Relaxed structures from a DFT study of these cases:
- Al on In's site with added H near the interface of amorphous Al2O3 on bixbyite In2O3(001)
- Al on In's site near the interface of amorphous Al2O3 on bixbyite In2O3(001)

They can include metastable forms and reference structures, such as a clean host or a free molecule. Learned potentials proposed many of the starting structures, and made any amorphous part.

A periodic cell (Al45HIn47O138, charge +1), relaxed in HSE06:
231
Lattice="10.1571 0 0 0 10.1571 0 0 0 26.5713" pbc="T T T"
O 6.454 4.017 0.159
O 1.948 4.502 0.261
O 3.874 9.503 0.344
In 2.684 7.8 0.958
In 7.872 2.708 1.12
In 0.09 4.965 1.095
In 0.215 9.86 1.079
In 5.292 0.587 1.245
In 2.717 2.802 1.247
In 7.62 7.777 1.154
In 5.362 5.452 1.271
O 9.312 1.262 2.099
O 1.201 6.45 2.137
O 6.317 9.111 2.128
O 4.197 4.06 2.237
O 4.012 6.809 2.328
O 1.718 9.187 2.411
O 3.668 1.355 2.548
O 8.742 4.15 2.481
O 6.802 6.362 2.525
O 9.082 8.686 2.472
O 6.499 1.747 2.623
O 1.374 3.649 2.683
In 7.826 0.145 3.326
In 2.657 5.261 3.315
In 0.485 7.776 3.648
In 9.982 2.69 3.684
In 5.526 7.781 3.666
In 4.918 2.696 3.763
In 2.668 0.172 3.992
In 7.796 5.241 4.061
O 1.353 1.717 4.836
O 6.445 3.698 4.824
O 9.112 6.823 4.803
O 4.011 8.742 4.752
O 6.796 9.205 4.848
O 8.752 1.288 4.868
O 3.659 4.152 4.909
O 1.731 6.372 4.874
O 6.325 6.454 5.232
O 1.258 9.127 5.203
O 4.1 1.351 5.275
O 9.21 4.05 5.255
In 0.161 0.514 6.22
In 2.688 2.72 6.225
In 7.783 2.712 6.22
In 5.222 4.915 6.233
In 0.163 5.599 6.215
In 2.675 7.791 6.204
In 7.761 7.795 6.201
In 5.234 9.983 6.195
O 6.349 1.375 7.166
O 1.266 4.062 7.213
O 4.094 6.449 7.188
O 9.189 9.137 7.172
O 3.647 9.218 7.533
O 1.715 1.302 7.588
O 9.123 1.752 7.644
O 6.805 4.136 7.552
O 8.739 6.376 7.554
O 1.342 6.829 7.639
O 6.416 8.77 7.61
O 4.028 3.681 7.671
In 7.763 0.182 8.383
In 2.674 5.249 8.427
In 4.868 7.806 8.716
In 9.957 7.792 8.745
In 0.498 2.722 8.771
In 5.579 2.709 8.753
In 2.682 0.179 9.089
In 7.778 5.252 9.08
O 6.415 6.836 9.811
O 6.806 1.295 9.918
O 4.021 1.738 9.914
O 9.122 3.677 9.923
O 3.64 6.395 9.938
O 1.331 8.773 9.88
O 8.728 9.22 9.921
O 1.696 4.145 9.997
O 6.37 4.071 10.283
O 9.197 6.438 10.331
O 4.091 9.158 10.298
O 1.255 1.372 10.361
In 5.24 5.617 11.22
In 7.727 7.787 11.239
In 5.216 0.524 11.274
In 2.683 2.705 11.318
In 7.776 2.74 11.286
In 2.692 7.819 11.263
In 0.112 10.002 11.272
In 0.101 4.889 11.357
O 4.13 4.066 12.137
O 6.301 9.114 12.218
O 1.288 6.42 12.306
O 9.19 1.381 12.385
O 6.847 6.267 12.53
O 6.422 1.78 12.568
O 9.078 8.762 12.612
O 1.664 9.165 12.646
O 4.067 6.911 12.66
O 3.639 1.346 12.816
O 1.336 3.663 12.768
O 8.647 4.155 12.77
In 7.676 0.139 13.421
In 2.782 5.299 13.375
In 0.334 7.703 13.701
In 4.991 2.786 13.784
In 10.037 2.676 13.884
Al 7.594 5.307 13.864
In 5.552 7.773 13.892
In 2.6 0.046 14.169
O 9.046 6.276 14.411
O 6.839 3.789 14.838
O 3.892 4.263 14.788
O 7.08 8.871 14.816
O 4.286 9.272 14.909
O 6.236 6.14 15.032
O 1.141 1.277 15.07
O 8.684 0.889 15.222
O 6.03 1.485 15.17
O 2.279 6.289 15.246
H 9.242 6.321 15.38
O 0.92 8.726 15.45
Al 7.612 2.294 15.712
O 9.178 3.388 15.68
Al 4.915 0.402 15.962
Al 10.142 0.091 16.077
Al 6.049 4.806 16.115
O 1.599 3.785 16.269
Al 3.054 4.905 16.257
O 3.51 1.329 16.376
Al 7.364 9.011 16.482
Al 1.488 7.139 16.629
Al 1.95 2.042 16.705
Al 10.148 4.464 16.684
O 10.094 6.225 16.777
O 4.676 4.186 17.089
O 8.999 9.181 17.105
O 7.449 4.906 17.341
O 6.015 10.003 17.255
O 6.858 7.628 17.388
O 0.697 0.996 17.521
O 7.369 2.15 17.514
O 2.672 6 17.683
O 1.305 8.326 18.032
Al 7.62 6.362 18.295
O 2.422 2.823 18.434
Al 7.982 3.534 18.406
O 9.761 3.934 18.381
Al 4.178 3.188 18.475
Al 9.754 8.353 18.503
Al 6.569 0.904 18.661
Al 5.828 8.164 18.781
O 4.11 8.042 18.862
Al 0.788 0.765 19.293
O 4.985 1.745 19.26
Al 2.546 8.661 19.284
Al 1.1 3.608 19.374
Al 3.209 6.081 19.414
O 6.306 6.569 19.45
O 8.908 7.017 19.379
O 4.27 4.511 19.646
O 6.747 9.459 19.572
O 2.454 0.219 19.71
O 6.911 3.906 19.717
O 9.73 9.649 19.711
O 7.706 1.457 20.031
O 0.331 2.218 20.205
O 1.874 4.91 20.25
O 2.131 7.325 20.324
Al 5.953 5.302 20.612
Al 3.954 0.992 20.734
Al 8.176 9.907 20.715
Al 6.528 2.59 20.935
O 4.306 6.269 21.166
Al 8.556 6.8 21.238
Al 3.722 4.199 21.415
O 3.112 2.454 21.484
Al 9.306 2.296 21.612
O 5.555 1.246 21.703
O 7.329 5.676 21.736
Al 1.676 6.174 21.681
O 5.468 3.946 21.794
O 7.863 8.392 21.765
O 3.755 9.512 21.758
O 10.052 6.141 21.981
O 9.141 0.576 22.062
O 7.79 2.977 22.109
Al 3.992 7.721 22.173
O 0.177 3.429 22.516
O 2.528 4.666 22.659
Al 1.85 2.867 22.822
O 1.492 0.988 22.923
O 2.421 7.358 22.872
Al 6.959 4.254 23.109
Al 2.946 0.02 23.186
Al 6.934 8.321 23.345
Al 0.015 0.101 23.421
Al 9.961 4.989 23.405
Al 5.732 1.216 23.466
O 5.225 7.749 23.463
O 0.125 8.593 23.953
O 6.902 10.051 23.971
O 4.112 0.955 24.102
O 6.172 2.755 24.16
O 8.443 4.71 24.176
O 6.139 5.418 24.17
O 7.962 7.424 24.427
O 0.894 5.879 24.534
O 1.678 3.156 24.596
Al 1.777 7.729 24.557
O 2.509 9.382 24.643
O 9.504 1.083 24.791
Al 4.836 6.365 24.9
Al 2.336 4.873 25.163
O 4.116 4.604 25.287
Al 7.5 5.855 25.255
Al 7.931 0.381 25.376
Al 9.459 7.82 25.404
O 3.151 6.834 25.466
Al 0.483 2.282 25.59
Al 5.273 3.286 25.582
Al 3.233 0.502 25.747
O 6.036 6.739 26.289
O 0.896 8.1 26.318
O 8.623 9.184 26.316
O 4.219 2.025 26.427
O 1.596 1.192 26.537
O 6.945 1.194 26.517
O 8.803 6.382 26.535
O 9.588 3.248 26.563

A periodic cell (Al45HIn47O138, charge +1), relaxed in HSE06:
231
Lattice="10.1571 0 0 0 10.1571 0 0 0 26.5713" pbc="T T T"
O 9.587 3.239 0
O 6.445 3.999 0.18
O 1.95 4.5 0.268
O 3.875 9.501 0.36
In 2.686 7.793 0.958
In 7.873 2.699 1.128
In 0.089 4.96 1.094
In 0.219 9.852 1.085
In 7.619 7.769 1.154
In 5.297 0.582 1.254
In 2.719 2.796 1.251
In 5.363 5.445 1.275
O 9.316 1.25 2.115
O 6.32 9.103 2.144
O 1.199 6.438 2.151
O 4.199 4.054 2.253
O 4.013 6.803 2.335
O 1.719 9.177 2.426
O 8.746 4.139 2.495
O 6.805 6.352 2.538
O 9.082 8.672 2.486
O 3.671 1.348 2.563
O 6.504 1.736 2.641
O 1.379 3.636 2.694
In 7.829 0.13 3.337
In 2.659 5.25 3.322
In 9.987 2.676 3.692
In 0.487 7.763 3.658
In 5.529 7.768 3.675
In 4.921 2.684 3.773
In 2.674 0.157 4.002
In 7.799 5.226 4.071
O 6.449 3.68 4.849
O 9.118 6.807 4.827
O 4.016 8.725 4.772
O 8.755 1.271 4.886
O 1.355 1.7 4.85
O 3.663 4.139 4.926
O 1.737 6.357 4.891
O 6.8 9.19 4.873
O 6.33 6.438 5.249
O 1.262 9.109 5.222
O 4.109 1.334 5.293
O 9.21 4.033 5.274
In 0.163 0.493 6.231
In 2.694 2.703 6.233
In 7.787 2.691 6.238
In 5.227 4.898 6.246
In 0.168 5.582 6.229
In 2.682 7.773 6.221
In 7.764 7.776 6.219
In 5.239 9.962 6.216
O 6.357 1.349 7.196
O 1.272 4.043 7.227
O 4.109 6.435 7.216
O 9.191 9.119 7.2
O 1.723 1.279 7.598
O 6.808 4.117 7.587
O 8.739 6.358 7.588
O 6.425 8.738 7.65
O 3.658 9.194 7.557
O 9.124 1.729 7.665
O 4.037 3.663 7.686
O 1.343 6.808 7.658
In 7.77 0.155 8.415
In 2.688 5.234 8.434
In 0.51 2.691 8.776
In 5.586 2.694 8.771
In 4.878 7.785 8.758
In 9.954 7.775 8.767
In 2.69 0.157 9.101
In 7.779 5.235 9.111
O 6.807 1.277 9.947
O 4.033 1.72 9.921
O 9.133 3.649 9.942
O 6.42 6.815 9.914
O 1.334 8.747 9.89
O 1.717 4.116 9.995
O 3.644 6.375 9.965
O 8.735 9.195 9.968
O 6.397 4.054 10.337
O 4.102 9.145 10.325
O 1.263 1.343 10.371
O 9.184 6.415 10.373
In 5.215 0.526 11.309
In 2.692 2.666 11.33
In 7.795 2.691 11.293
In 0.15 4.859 11.322
In 5.24 5.588 11.274
In 2.688 7.814 11.28
In 7.749 7.769 11.308
In 0.136 9.969 11.316
O 4.128 4.04 12.151
O 6.322 9.118 12.226
O 1.255 6.396 12.332
O 9.187 1.367 12.376
O 6.449 1.782 12.632
O 4.041 6.879 12.67
O 9.111 8.719 12.682
O 1.69 9.151 12.659
O 3.663 1.325 12.815
O 1.345 3.623 12.757
O 8.764 4.205 12.795
O 6.773 6.256 12.757
In 2.753 5.257 13.37
In 7.686 0.114 13.478
In 4.972 2.771 13.82
In 0.378 7.632 13.787
In 10.056 2.634 13.908
Al 7.799 5.267 13.856
In 5.487 7.822 13.855
In 2.608 0.045 14.229
O 8.695 6.583 14.731
O 6.741 4.058 14.8
O 3.829 4.228 14.789
O 7.062 8.806 14.841
O 4.341 9.291 14.869
O 1.119 1.305 15.048
O 8.737 0.953 15.167
O 2.116 6.243 15.201
O 6.043 1.55 15.268
O 1.059 8.782 15.4
O 9.097 3.493 15.63
O 5.433 6.376 15.624
Al 7.643 2.277 15.758
Al 8.086 7.891 15.886
Al 4.94 0.36 16.025
Al 0.003 0.074 16.053
O 3.442 1.277 16.212
Al 5.939 4.769 16.219
Al 3.014 4.878 16.249
O 1.524 3.802 16.285
H 5.754 7.002 16.3
Al 1.932 2.049 16.681
Al 10.082 4.558 16.692
Al 1.543 7.138 16.669
O 9.142 8.938 16.881
O 10.13 6.31 16.984
O 4.603 4.036 17.09
O 7.02 7.542 17.269
O 7.392 4.873 17.356
O 0.677 0.988 17.488
O 7.377 2.098 17.527
O 5.631 9.932 17.516
O 2.736 6.015 17.633
O 1.381 8.358 18.016
O 2.405 2.796 18.417
Al 7.969 3.486 18.437
O 9.726 3.927 18.366
Al 7.591 6.306 18.385
Al 9.801 8.234 18.423
Al 4.143 3.18 18.543
Al 5.848 8.327 18.551
Al 6.541 0.851 18.663
O 4.126 7.968 18.853
Al 0.787 0.739 19.258
O 5.004 1.805 19.347
Al 2.593 8.682 19.279
Al 1.085 3.61 19.357
Al 3.291 6.165 19.377
O 6.229 6.637 19.388
O 8.902 6.983 19.413
O 6.847 9.43 19.541
O 4.271 4.554 19.636
O 9.727 9.605 19.602
O 2.47 0.235 19.704
O 6.915 3.954 19.723
O 7.705 1.481 20.023
O 0.322 2.201 20.168
O 1.872 4.916 20.219
O 2.144 7.342 20.307
Al 5.936 5.362 20.598
Al 8.217 9.885 20.664
Al 3.953 1.01 20.763
Al 6.495 2.6 20.918
O 4.304 6.278 21.186
Al 8.569 6.814 21.251
Al 3.712 4.238 21.408
O 3.107 2.479 21.482
Al 9.28 2.293 21.569
Al 1.68 6.182 21.644
O 5.551 1.249 21.726
O 7.312 5.712 21.725
O 5.459 3.971 21.783
O 7.893 8.406 21.778
O 3.751 9.522 21.765
O 9.175 0.566 22.016
O 10.062 6.146 21.984
O 7.773 2.981 22.095
Al 3.997 7.733 22.179
O 0.164 3.42 22.485
O 2.504 4.682 22.649
Al 1.838 2.876 22.806
O 1.504 0.994 22.937
O 2.419 7.364 22.864
Al 6.953 4.264 23.089
Al 2.951 0.022 23.2
Al 6.946 8.33 23.337
Al 0.016 0.107 23.404
Al 9.979 4.983 23.393
Al 5.741 1.22 23.477
O 5.232 7.757 23.47
O 0.132 8.603 23.96
O 6.911 10.055 23.979
O 4.12 0.952 24.12
O 6.175 2.761 24.167
O 8.45 4.72 24.156
O 6.144 5.419 24.175
O 7.966 7.434 24.434
O 0.889 5.89 24.546
Al 1.78 7.726 24.546
O 1.655 3.176 24.585
O 2.52 9.374 24.654
O 9.502 1.083 24.782
Al 4.842 6.369 24.901
Al 2.333 4.881 25.166
Al 7.514 5.86 25.239
O 4.114 4.604 25.288
Al 7.938 0.376 25.381
Al 9.468 7.821 25.405
O 3.153 6.833 25.468
Al 0.48 2.28 25.583
Al 5.271 3.286 25.585
Al 3.238 0.497 25.755
O 6.042 6.735 26.297
O 0.899 8.103 26.333
O 8.631 9.181 26.327
O 4.222 2.022 26.441
O 1.598 1.195 26.536
O 6.953 1.181 26.532
O 8.806 6.377 26.537

A periodic cell (Al44In48O138), relaxed in r2SCAN:
230
Lattice="10.1571 0 0 0 10.1571 0 0 0 26.5713" pbc="T T T"
O 6.477 4.032 0.127
O 1.992 4.52 0.276
O 3.899 9.503 0.329
In 2.705 7.797 0.939
In 0.236 9.862 1.049
In 7.894 2.714 1.106
In 0.106 4.973 1.085
In 7.624 7.78 1.129
In 5.314 0.595 1.232
In 2.724 2.786 1.237
In 5.378 5.452 1.265
O 9.335 1.262 2.082
O 1.223 6.455 2.123
O 6.325 9.113 2.121
O 4.217 4.048 2.222
O 4.029 6.81 2.325
O 1.739 9.188 2.395
O 3.682 1.345 2.537
O 8.754 4.151 2.47
O 6.823 6.361 2.518
O 9.097 8.679 2.453
O 6.522 1.754 2.616
O 1.383 3.646 2.674
In 7.842 0.134 3.313
In 2.676 5.256 3.307
In 0.495 7.771 3.638
In 9.993 2.681 3.678
In 5.54 7.775 3.663
In 4.932 2.686 3.758
In 2.681 0.16 3.986
In 7.806 5.233 4.056
O 4.017 8.728 4.749
O 1.363 1.704 4.824
O 6.459 3.685 4.815
O 9.123 6.817 4.791
O 6.81 9.195 4.844
O 8.761 1.271 4.858
O 3.668 4.141 4.898
O 1.742 6.361 4.867
O 9.22 4.033 5.248
O 6.331 6.442 5.227
O 1.263 9.112 5.197
O 4.111 1.336 5.268
In 0.168 0.492 6.219
In 2.696 2.703 6.221
In 7.791 2.693 6.222
In 5.233 4.9 6.234
In 0.172 5.584 6.215
In 2.683 7.775 6.21
In 7.77 7.777 6.205
In 5.24 9.965 6.203
O 6.355 1.357 7.161
O 1.273 4.038 7.197
O 4.106 6.435 7.182
O 9.203 9.11 7.182
O 6.81 4.119 7.542
O 8.742 6.351 7.542
O 3.65 9.203 7.536
O 1.73 1.271 7.58
O 9.129 1.718 7.63
O 1.348 6.811 7.64
O 6.424 8.746 7.613
O 4.036 3.658 7.661
In 7.776 0.15 8.397
In 2.685 5.227 8.428
In 4.873 7.787 8.738
In 0.513 2.678 8.769
In 5.579 2.689 8.761
In 9.959 7.764 8.768
In 2.675 0.147 9.11
In 7.778 5.232 9.083
O 6.428 6.823 9.816
O 6.799 1.256 9.908
O 4.018 1.716 9.908
O 9.123 3.638 9.86
O 3.646 6.368 9.939
O 1.335 8.735 9.893
O 1.718 4.098 9.974
O 8.739 9.201 9.96
O 6.376 4.05 10.282
O 9.194 6.406 10.32
O 4.095 9.135 10.31
O 1.241 1.32 10.377
In 5.25 5.596 11.242
In 5.201 0.516 11.309
In 2.682 2.655 11.333
In 7.798 2.667 11.252
In 0.128 4.85 11.312
In 2.686 7.794 11.289
In 7.739 7.782 11.275
In 0.135 9.919 11.367
O 4.142 4.029 12.142
O 6.294 9.126 12.24
O 1.28 6.386 12.263
O 9.177 1.287 12.413
O 6.414 1.803 12.562
O 8.735 4.04 12.642
O 6.793 6.361 12.558
O 1.355 3.618 12.739
O 4.049 6.88 12.66
O 9.119 8.62 12.712
O 1.679 9.103 12.706
O 3.617 1.29 12.827
In 2.751 5.266 13.338
In 7.653 0.104 13.478
In 4.939 2.742 13.819
In 10.02 2.684 13.879
In 0.388 7.543 13.867
In 5.493 7.778 13.928
In 7.724 5.291 14.077
In 2.557 0.027 14.253
O 3.753 4.213 14.797
O 9.566 5.884 14.774
O 7.157 8.729 14.813
O 6.572 3.696 14.999
O 4.253 9.218 14.983
O 6.017 1.33 15.092
O 1.083 1.35 15.061
O 5.959 6.192 15.197
O 2.184 6.391 15.191
O 8.632 0.86 15.289
O 1.024 8.837 15.495
O 9.003 3.446 15.579
Al 7.526 2.26 15.72
Al 4.871 0.373 16.011
Al 10.127 0.129 16.114
O 1.426 3.936 16.22
Al 5.876 4.814 16.214
Al 2.935 4.951 16.198
O 3.44 1.355 16.297
Al 9.953 4.863 16.371
Al 7.424 9.018 16.474
Al 1.869 2.154 16.649
Al 1.586 7.34 16.647
O 9.057 9.167 17.095
O 4.522 4.186 17.152
O 0.029 6.557 17.184
O 6.09 10.045 17.23
O 7.329 4.984 17.328
O 6.911 7.679 17.447
O 0.677 1.056 17.511
O 7.265 2.203 17.506
O 2.763 6.149 17.562
O 1.422 8.449 18.117
O 9.62 4.021 18.168
Al 7.91 3.602 18.339
O 2.329 2.911 18.355
Al 7.512 6.369 18.389
Al 9.819 8.1 18.37
Al 4.073 3.205 18.542
Al 6.571 0.932 18.656
O 4.215 8.634 18.713
Al 5.85 8.278 18.768
Al 0.871 3.626 19.172
Al 0.736 0.692 19.261
O 4.957 1.788 19.273
Al 2.848 5.839 19.259
Al 2.661 8.752 19.335
O 6.149 6.638 19.49
O 8.829 6.966 19.458
O 6.793 9.516 19.588
O 6.866 3.983 19.702
O 4.025 4.538 19.742
O 9.728 9.523 19.655
O 2.397 0.289 19.835
O 7.742 1.512 20.003
O 1.449 5.04 20.022
O 0.26 2.221 20.093
O 2.479 7.257 20.317
Al 3.966 0.996 20.741
Al 5.996 5.389 20.725
Al 8.227 9.874 20.66
Al 6.552 2.601 20.912
Al 8.588 6.825 21.27
Al 9.291 2.287 21.519
O 3.19 2.481 21.561
Al 3.852 4.258 21.563
O 4.52 6.127 21.557
Al 1.658 6.193 21.632
O 5.592 1.232 21.684
O 5.555 3.899 21.808
O 7.405 5.67 21.783
O 7.864 8.401 21.787
O 3.797 9.484 21.766
O 9.181 0.566 22.004
O 10.075 6.203 22.032
O 7.811 2.958 22.105
Al 4.028 7.684 22.207
O 0.158 3.408 22.466
O 2.414 4.703 22.485
Al 1.833 2.866 22.75
O 2.406 7.376 22.847
O 1.516 0.99 22.921
Al 7.016 4.226 23.12
Al 2.973 0.016 23.171
Al 0.025 0.11 23.382
Al 5.766 1.21 23.44
Al 10.002 4.971 23.39
Al 6.952 8.331 23.36
O 5.233 7.8 23.558
O 0.135 8.609 23.944
O 6.939 10.06 23.97
O 4.147 0.946 24.096
O 6.215 2.738 24.163
O 8.494 4.683 24.193
O 6.18 5.401 24.175
O 7.98 7.408 24.432
O 1.678 3.214 24.542
O 0.906 5.894 24.548
Al 1.787 7.736 24.532
O 2.533 9.378 24.634
O 9.523 1.097 24.763
Al 4.874 6.39 24.866
O 4.117 4.595 25.192
Al 2.348 4.911 25.186
Al 7.536 5.828 25.258
Al 7.959 0.395 25.363
Al 9.478 7.816 25.386
Al 0.506 2.298 25.541
Al 5.285 3.297 25.549
O 3.166 6.826 25.456
Al 3.266 0.501 25.721
O 6.054 6.746 26.288
O 0.911 8.105 26.309
O 8.642 9.186 26.297
O 4.245 2.037 26.413
O 1.627 1.21 26.494
O 6.975 1.194 26.517
O 8.829 6.372 26.537
O 9.624 3.25 26.55
